Relaxed structures from a DFT study of a free-standing 1.22 nm thick (100) film of PtAl (P213); 10 atomic layers, both faces Al/Pt-terminated and cut 0.92 Å above the next Al/Pt layer

They can include metastable forms, forms that only their symmetry keeps from distorting, and reference structures, such as a clean host or a free molecule. Many lattices were held, and may come from another functional.

A film (10 Al and 10 Pt atoms), relaxed in PBEsol:
20
Lattice="4.8774 0 0 0 4.8774 0 0 0 25.7" pbc="T T F"
Al 0.777 1.749 7.645
Pt 1.667 4.131 7.696
Al 4.113 4.089 8.332
Pt 3.218 1.654 8.446
Pt 0.732 0.754 10.028
Al 1.7 3.172 9.996
Al 3.185 0.754 10.857
Pt 4.133 3.205 10.861
Al 0.751 1.685 12.418
Pt 1.688 4.115 12.412
Pt 3.189 1.677 13.288
Al 4.126 4.124 13.282
Pt 0.745 0.767 14.839
Al 1.693 3.193 14.843
Al 3.178 0.733 15.704
Pt 4.145 3.193 15.672
Pt 1.659 4.093 17.254
Al 0.765 1.651 17.368
Pt 3.21 1.693 18.004
Al 4.1 4.188 18.055

A film (10 Al and 10 Pt atoms), relaxed in r2SCAN:
20
Lattice="4.8774 0 0 0 4.8774 0 0 0 25.7" pbc="T T F"
Al 0.775 1.74 7.636
Pt 1.658 4.116 7.664
Al 4.11 4.09 8.328
Pt 3.221 1.649 8.428
Pt 0.743 0.763 10.022
Al 1.703 3.18 9.979
Al 3.189 0.761 10.853
Pt 4.131 3.215 10.851
Al 0.752 1.685 12.414
Pt 1.683 4.111 12.413
Pt 3.195 1.672 13.287
Al 4.125 4.124 13.286
Pt 0.747 0.776 14.849
Al 1.688 3.199 14.847
Al 3.175 0.741 15.721
Pt 4.134 3.202 15.678
Pt 1.656 4.088 17.272
Al 0.767 1.651 17.372
Pt 3.22 1.677 18.036
Al 4.102 4.179 18.064
